Relaxed structures from a DFT study of La on Hf's site in a stack of monoclinic HfO2(010) between TiN(001) electrodes

They can include metastable forms and reference structures, such as a clean host or a free molecule. Learned potentials proposed many of the starting structures, and made any amorphous part.

A periodic cell (Hf55LaN60O112Ti60), relaxed in r2SCAN:
288
Lattice="10.59 0 0 3.6134 10.0883 0 0.1023 0.1834 29.9502" pbc="T T T"
Ti 7.377 0.644 0.045
Ti 3.291 1.37 0.02
Ti 8.027 4.882 0.017
N 5.958 5.288 0.02
N 12.419 6.141 0.024
Ti 6.282 7.39 0.02
Ti 8.648 9.084 0.003
N 6.577 9.463 0.017
N 9.413 0.229 0.066
N 5.307 1.072 0.066
Ti 9.7 2.347 0.069
Ti 5.704 3.16 0.052
Ti 1.479 4.095 0.063
N 10.71 8.65 0.068
Ti 4.476 9.824 0.067
Ti 12.695 8.235 0.164
N 7.375 0.664 2.134
N 3.264 1.491 2.08
Ti 1.209 1.911 2.092
N 9.744 2.354 2.115
Ti 7.694 2.778 2.123
N 5.637 3.182 2.101
Ti 3.58 3.614 2.068
N 1.522 4.017 2.108
Ti 10.064 4.464 2.11
N 8.004 4.871 2.099
Ti 5.951 5.29 2.106
N 3.894 5.702 2.09
Ti 12.418 6.106 2.139
N 10.369 6.549 2.123
Ti 8.314 6.966 2.112
N 6.268 7.374 2.099
Ti 4.223 7.785 2.095
N 12.735 8.226 2.129
N 8.621 9.061 2.126
Ti 6.582 9.468 2.124
N 4.51 9.897 2.113
Ti 9.425 0.263 2.152
Ti 5.314 1.067 2.151
Ti 10.654 8.642 2.165
N 9.429 0.242 4.229
N 5.319 1.082 4.233
Ti 3.262 1.503 4.207
N 1.21 1.918 4.195
Ti 9.744 2.348 4.216
N 7.686 2.768 4.228
Ti 5.629 3.194 4.187
N 3.578 3.597 4.205
Ti 1.521 4.026 4.208
N 10.056 4.447 4.241
Ti 8.003 4.867 4.241
N 5.946 5.277 4.222
Ti 3.895 5.692 4.233
N 12.425 6.122 4.239
N 8.314 6.962 4.243
Ti 6.258 7.37 4.234
N 4.202 7.797 4.206
Ti 12.732 8.226 4.241
N 6.567 9.48 4.229
Ti 4.509 9.897 4.208
Ti 7.379 0.667 4.256
Ti 10.363 6.545 4.272
N 10.677 8.651 4.261
Ti 8.627 9.05 4.254
Ti 9.443 0.25 6.315
Ti 5.318 1.108 6.313
N 3.263 1.494 6.312
Ti 1.223 1.933 6.282
N 9.741 2.343 6.32
Ti 7.663 2.777 6.329
Ti 3.58 3.582 6.321
N 1.525 4.02 6.332
Ti 5.936 5.254 6.339
N 3.886 5.691 6.327
N 6.254 7.365 6.329
Ti 4.205 7.791 6.311
N 12.737 8.231 6.33
N 8.622 9.073 6.347
Ti 6.571 9.473 6.346
N 4.513 9.902 6.308
N 7.378 0.671 6.358
N 5.622 3.182 6.368
Ti 10.054 4.439 6.384
N 7.992 4.858 6.352
Ti 12.42 6.118 6.354
N 10.37 6.544 6.354
Ti 8.317 6.95 6.385
Ti 10.664 8.652 6.384
Ti 7.384 0.787 8.413
N 5.324 1.088 8.437
Ti 3.248 1.511 8.379
N 1.221 1.922 8.358
Ti 9.795 2.278 8.373
N 7.661 2.771 8.442
N 3.542 3.574 8.441
Ti 1.548 3.977 8.385
Ti 7.926 4.763 8.407
Ti 3.892 5.684 8.387
Ti 10.404 6.532 8.378
Ti 6.189 7.335 8.372
N 4.201 7.798 8.385
Ti 12.81 8.284 8.369
Ti 8.607 9.153 8.366
Ti 4.498 9.92 8.363
N 9.454 0.248 8.454
N 5.927 5.254 8.538
N 12.425 6.158 8.534
N 8.337 6.953 8.541
N 10.661 8.678 8.54
N 6.56 9.443 8.513
Ti 5.562 3.148 8.65
N 10.05 4.43 8.573
O 3.238 1.286 10.405
O 3.83 5.668 10.437
O 4.495 9.892 10.438
O 7.706 0.642 10.522
O 9.911 2.253 10.451
O 6.369 7.282 10.513
O 12.636 8.357 10.55
O 5.223 3.355 10.588
O 12.101 4.245 10.616
O 7.993 4.911 10.571
O 10.433 6.575 10.659
Hf 8.331 6.883 10.735
O 8.568 8.966 10.668
Hf 10.635 8.957 10.71
Hf 6.396 9.469 10.729
Hf 10.003 4.146 10.774
Hf 12.618 6.314 10.862
Hf 9.691 0.349 11.179
Hf 5.65 5.259 11.265
Hf 3.165 2.975 11.397
O 1.602 2.458 12.585
O 5.065 6.671 12.579
O 4.243 1.697 12.837
O 9.704 4.2 12.79
O 4.062 4.253 12.758
O 12.551 6.28 12.843
O 8.518 6.844 12.847
O 10.938 9.04 12.77
O 6.296 9.28 12.777
O 9.249 1.421 12.9
O 6.725 4.372 12.888
O 3.321 9.179 12.858
Hf 10.742 2.727 13.842
Hf 5.454 3.055 13.84
Hf 4.786 8.104 13.788
Hf 9.909 7.841 14.009
Hf 3.745 0.241 14.185
Hf 8.254 5.025 14.157
Hf 2.956 5.338 14.268
Hf 12.651 10.017 14.292
O 9.979 6.127 14.913
O 10.612 1.088 15.024
O 5.405 1.289 15.016
O 1.461 3.964 14.982
O 4.509 6.416 15.065
O 4.347 3.958 15.241
O 8.603 8.871 15.154
O 6.877 3.772 15.327
O 2.561 1.15 15.365
O 9.447 3.722 15.378
O 5.99 8.802 15.355
O 11.234 8.765 15.376
O 3.289 8.759 15.455
O 7.336 6.267 15.609
O 8.088 1.172 15.688
O 12.599 6.219 15.843
Hf 6.429 0.179 16.406
Hf 10.897 5.124 16.428
Hf 5.638 5.244 16.391
Hf 4.668 10.138 16.445
La 2.955 2.875 16.763
Hf 7.315 7.955 16.829
Hf 8.171 2.897 16.855
Hf 12.61 7.921 16.938
O 1.001 1.765 17.535
O 6.417 1.862 17.528
O 5.655 6.933 17.545
O 10.835 6.895 17.504
O 8.743 9.314 17.803
O 9.585 4.266 17.884
O 6.993 4.304 17.959
O 4.434 4.403 17.971
O 12.158 4.363 18.026
O 3.437 9.305 17.956
O 11.378 9.347 18.006
O 6.122 9.381 17.96
O 8.237 6.891 18.339
O 9.013 1.849 18.401
O 2.945 6.882 18.406
O 3.859 1.844 18.54
Hf 10.813 2.895 19.006
Hf 9.964 7.938 19.005
Hf 5.572 2.916 19.057
Hf 4.691 7.937 19.054
Hf 8.255 5.135 19.44
Hf 2.975 5.125 19.454
Hf 7.424 10.19 19.469
Hf 12.677 10.205 19.473
O 10.814 1.16 20.114
O 4.692 6.218 20.148
O 9.997 6.201 20.105
O 5.606 1.138 20.152
O 1.56 3.728 20.489
O 6.86 3.75 20.507
O 5.967 8.81 20.482
O 11.269 8.79 20.513
O 9.48 3.749 20.575
O 4.215 3.767 20.619
O 3.329 8.808 20.588
O 8.635 8.795 20.57
O 7.32 6.204 20.91
O 2.921 1.117 20.993
O 8.204 1.135 21.028
O 12.662 6.188 20.966
Hf 1.128 0.16 21.599
Hf 10.917 5.137 21.57
Hf 5.627 5.151 21.615
Hf 10.067 10.201 21.641
Hf 7.326 7.918 22.006
Hf 12.642 7.932 22.026
Hf 2.915 2.853 22.054
Hf 8.242 2.862 22.116
O 1.166 1.873 22.705
O 5.596 6.884 22.733
O 10.938 6.828 22.753
O 6.482 1.796 22.855
O 9.625 4.349 23.049
O 6.956 4.25 23.123
O 1.763 4.264 23.116
O 4.337 4.287 23.136
O 6.139 9.337 23.099
O 8.746 9.346 23.117
O 11.429 9.291 23.149
O 3.464 9.406 23.077
O 8.265 6.864 23.452
O 3.745 1.842 23.643
O 9.285 1.837 23.57
O 2.967 6.968 23.606
Hf 10.895 3.046 24.21
Hf 9.961 7.9 24.176
Hf 4.724 8.11 24.164
Hf 5.482 2.897 24.276
Hf 3.012 5.214 24.547
Hf 8.186 5.148 24.594
Hf 7.357 10.076 24.64
Hf 12.633 10.107 24.657
O 11.875 4.799 25.481
O 4.752 6.567 25.546
O 5.211 1.25 25.551
O 0.908 1.828 25.646
O 9.378 3.776 25.645
O 6.808 3.921 25.619
O 9.633 6.343 25.594
O 8.571 8.714 25.613
O 11.164 8.875 25.59
O 5.873 9.065 25.64
O 4.154 3.978 25.743
O 3.306 8.863 25.707
O 7.976 1.347 25.775
Hf 10.013 10.144 26.631
Hf 6.032 5.428 26.921
Hf 10.532 4.863 27.042
Hf 7.919 2.859 27.211
Hf 8.496 7.266 27.232
Hf 4.578 8.136 27.203
Hf 1.16 1.821 27.618
O 8.131 5.061 27.748
O 3.186 1.809 27.812
Hf 3.72 3.737 27.766
O 6.442 7.355 27.767
O 9.88 2.788 27.895
O 5.837 3.504 27.9
O 1.643 4.024 27.893
O 4.119 5.919 27.863
O 10.387 6.651 27.939
O 4.498 9.986 27.95
O 8.907 9.153 27.997
O 7.341 1.076 28.068
N 4.281 7.987 29.775
N 1.287 2.057 29.898
N 7.807 2.968 29.906
N 3.689 3.784 29.891
N 10.165 4.646 29.946
Ti 3.992 5.976 29.94
Ti 10.497 6.745 29.937
N 8.419 7.148 29.882

A periodic cell (Hf55LaN60O112Ti60), relaxed in HSE06:
288
Lattice="10.59 0 0 3.6134 10.0883 0 0.1023 0.1834 29.9502" pbc="T T T"
Ti 3.301 1.348 0.044
N 10.061 4.469 0.014
Ti 3.905 5.822 0.016
Ti 10.386 6.56 0.005
Ti 8.656 9.078 0.033
N 6.578 9.47 0.044
N 9.413 0.226 0.095
Ti 7.376 0.643 0.062
N 5.298 1.071 0.092
Ti 9.678 2.351 0.108
Ti 5.72 3.171 0.091
Ti 12.063 4.117 0.103
Ti 8.035 4.887 0.051
N 5.956 5.292 0.058
N 12.416 6.145 0.051
Ti 6.279 7.386 0.062
N 10.713 8.647 0.098
Ti 4.472 9.803 0.098
Ti 12.692 8.234 0.207
N 7.375 0.664 2.14
N 3.266 1.491 2.083
Ti 1.216 1.916 2.112
N 9.746 2.356 2.128
Ti 7.693 2.779 2.134
N 5.636 3.184 2.109
Ti 3.575 3.625 2.08
N 1.523 4.015 2.122
Ti 10.073 4.469 2.116
N 8.006 4.872 2.114
Ti 5.954 5.29 2.13
N 3.897 5.702 2.102
N 10.371 6.55 2.135
Ti 8.315 6.972 2.136
N 6.273 7.371 2.12
Ti 4.232 7.784 2.099
N 12.733 8.229 2.149
N 8.619 9.062 2.137
Ti 6.593 9.46 2.149
N 4.509 9.9 2.125
Ti 9.419 0.27 2.173
Ti 5.312 1.062 2.175
Ti 12.415 6.097 2.158
Ti 10.641 8.636 2.183
N 9.43 0.241 4.225
N 5.322 1.08 4.231
Ti 3.255 1.508 4.218
N 1.211 1.917 4.192
Ti 9.746 2.344 4.205
N 7.691 2.766 4.23
Ti 5.642 3.208 4.166
N 3.582 3.594 4.199
Ti 1.516 4.033 4.189
N 10.059 4.445 4.242
N 5.949 5.275 4.219
Ti 3.898 5.696 4.249
N 12.428 6.122 4.238
N 8.317 6.96 4.245
Ti 6.25 7.357 4.242
N 4.203 7.796 4.212
Ti 12.737 8.228 4.247
Ti 8.636 9.036 4.248
N 6.567 9.482 4.226
Ti 4.492 9.887 4.212
Ti 7.401 0.673 4.273
Ti 8.01 4.859 4.255
Ti 10.367 6.537 4.296
N 10.678 8.652 4.258
Ti 9.448 0.247 6.292
N 7.382 0.664 6.347
Ti 5.313 1.114 6.278
N 3.265 1.492 6.301
Ti 1.24 1.943 6.25
N 9.745 2.341 6.306
Ti 7.659 2.779 6.315
Ti 3.586 3.58 6.296
N 1.532 4.013 6.316
N 7.995 4.854 6.338
Ti 5.944 5.249 6.321
N 3.889 5.69 6.316
Ti 12.412 6.107 6.338
N 10.372 6.542 6.336
N 6.258 7.359 6.316
Ti 4.214 7.78 6.302
N 12.739 8.228 6.317
N 8.625 9.073 6.332
Ti 6.591 9.465 6.329
N 4.52 9.899 6.296
N 5.625 3.181 6.353
Ti 10.061 4.444 6.383
Ti 8.325 6.943 6.371
Ti 10.646 8.64 6.373
Ti 3.252 1.522 8.348
N 1.227 1.926 8.33
Ti 9.815 2.252 8.343
Ti 10.414 6.524 8.338
Ti 6.175 7.338 8.338
Ti 12.839 8.3 8.333
Ti 8.607 9.167 8.335
Ti 4.5 9.925 8.329
N 9.457 0.243 8.428
Ti 7.391 0.797 8.372
N 5.33 1.075 8.407
N 7.665 2.765 8.42
N 3.54 3.573 8.412
Ti 1.553 3.953 8.357
Ti 7.913 4.734 8.372
Ti 3.905 5.659 8.353
N 4.204 7.795 8.367
N 5.931 5.251 8.509
N 12.427 6.155 8.508
N 8.348 6.95 8.515
N 10.661 8.67 8.51
N 6.568 9.437 8.492
Ti 5.552 3.149 8.637
N 10.056 4.422 8.552
O 3.231 1.288 10.375
O 9.914 2.242 10.416
O 3.84 5.671 10.404
O 4.5 9.89 10.404
O 7.719 0.627 10.488
O 8.001 4.905 10.54
O 6.376 7.279 10.481
O 12.638 8.35 10.517
O 5.217 3.356 10.556
O 12.107 4.233 10.577
O 10.436 6.571 10.624
O 8.57 8.958 10.627
Hf 10.005 4.134 10.742
Hf 8.336 6.874 10.687
Hf 10.64 8.947 10.671
Hf 6.4 9.465 10.703
Hf 12.622 6.303 10.818
Hf 9.697 0.339 11.154
Hf 5.646 5.258 11.253
Hf 3.171 2.962 11.395
O 1.605 2.489 12.586
O 5.099 6.675 12.565
O 4.075 4.255 12.742
O 10.919 9.016 12.734
O 4.237 1.704 12.833
O 9.698 4.193 12.769
O 12.569 6.243 12.802
O 8.531 6.839 12.821
O 3.32 9.167 12.85
O 6.298 9.294 12.761
O 9.272 1.411 12.881
O 6.727 4.356 12.872
Hf 10.735 2.737 13.833
Hf 5.451 3.059 13.839
Hf 4.793 8.1 13.775
Hf 9.903 7.843 13.992
Hf 8.252 5.032 14.135
Hf 3.74 0.246 14.184
Hf 2.944 5.327 14.255
Hf 12.668 10.025 14.287
O 9.964 6.131 14.906
O 10.62 1.095 15.018
O 5.412 1.283 14.996
O 1.451 3.966 14.991
O 4.496 6.413 15.045
O 8.601 8.876 15.142
O 4.334 3.957 15.237
O 6.868 3.784 15.32
O 5.989 8.809 15.343
O 2.577 1.149 15.39
O 9.437 3.731 15.364
O 11.236 8.778 15.356
O 3.293 8.772 15.455
O 7.321 6.27 15.596
O 8.086 1.178 15.677
O 12.584 6.228 15.821
Hf 6.433 0.181 16.398
Hf 10.89 5.133 16.421
Hf 5.631 5.247 16.382
Hf 4.674 10.146 16.447
La 2.942 2.887 16.771
Hf 8.165 2.899 16.846
Hf 7.311 7.952 16.822
Hf 12.61 7.921 16.929
O 1.008 1.765 17.544
O 6.426 1.859 17.525
O 5.655 6.931 17.54
O 10.841 6.898 17.502
O 8.744 9.307 17.796
O 9.58 4.263 17.877
O 6.988 4.298 17.957
O 4.43 4.395 17.97
O 12.15 4.362 18.027
O 3.438 9.301 17.956
O 11.38 9.341 17.999
O 6.122 9.369 17.959
O 8.241 6.89 18.331
O 9.017 1.852 18.393
O 2.952 6.88 18.393
O 3.87 1.837 18.52
Hf 10.805 2.896 19.007
Hf 9.959 7.937 19.002
Hf 5.567 2.913 19.053
Hf 4.687 7.934 19.053
Hf 8.251 5.137 19.437
Hf 9.062 0.121 19.469
Hf 2.971 5.131 19.455
Hf 7.422 10.194 19.468
O 10.798 1.167 20.124
O 9.983 6.204 20.11
O 5.59 1.143 20.162
O 4.679 6.219 20.155
O 1.552 3.737 20.496
O 6.853 3.756 20.51
O 5.961 8.816 20.485
O 11.264 8.801 20.511
O 4.207 3.773 20.621
O 9.472 3.759 20.575
O 3.323 8.814 20.584
O 8.629 8.801 20.569
O 7.307 6.205 20.905
O 2.905 1.125 20.983
O 8.195 1.139 21.028
O 12.646 6.192 20.961
Hf 1.125 0.162 21.6
Hf 5.624 5.148 21.619
Hf 10.91 5.141 21.575
Hf 10.066 10.207 21.644
Hf 7.322 7.912 22.006
Hf 12.636 7.931 22.026
Hf 2.908 2.852 22.06
Hf 8.24 2.861 22.125
O 1.173 1.866 22.723
O 5.604 6.879 22.741
O 10.943 6.828 22.762
O 6.491 1.795 22.869
O 6.955 4.245 23.135
O 1.761 4.256 23.134
O 4.336 4.278 23.145
O 9.626 4.335 23.053
O 6.137 9.33 23.102
O 8.744 9.338 23.121
O 3.458 9.396 23.073
O 11.423 9.284 23.151
O 8.273 6.861 23.453
O 3.758 1.837 23.642
O 9.288 1.833 23.589
O 2.975 6.962 23.6
Hf 10.896 3.043 24.228
Hf 9.956 7.897 24.185
Hf 4.717 8.108 24.163
Hf 5.482 2.896 24.29
Hf 3.016 5.215 24.559
Hf 8.185 5.152 24.61
Hf 7.365 10.074 24.636
Hf 12.619 10.105 24.663
O 11.888 4.825 25.506
O 5.209 1.244 25.56
O 6.815 3.911 25.638
O 9.627 6.348 25.612
O 4.732 6.585 25.569
O 8.577 8.721 25.627
O 11.156 8.882 25.594
O 5.876 9.063 25.641
O 0.946 1.885 25.69
O 9.384 3.786 25.663
O 3.314 8.884 25.704
O 7.982 1.336 25.811
O 4.166 3.995 25.766
Hf 10.01 10.143 26.651
Hf 6.031 5.427 26.928
Hf 10.539 4.866 27.058
Hf 7.919 2.863 27.241
Hf 8.49 7.263 27.247
Hf 4.603 8.16 27.196
Hf 1.16 1.835 27.67
Hf 3.719 3.753 27.806
O 8.124 5.06 27.774
O 6.441 7.354 27.789
O 3.188 1.823 27.872
O 9.878 2.797 27.924
O 5.835 3.52 27.93
O 1.642 4.03 27.925
O 4.133 5.92 27.898
O 10.377 6.648 27.966
O 8.914 9.144 28.022
O 4.503 9.99 27.978
O 7.326 1.082 28.096
N 4.278 7.991 29.807
N 1.287 2.057 29.931
N 7.807 2.969 29.925
N 3.689 3.791 29.92
N 8.423 7.145 29.917
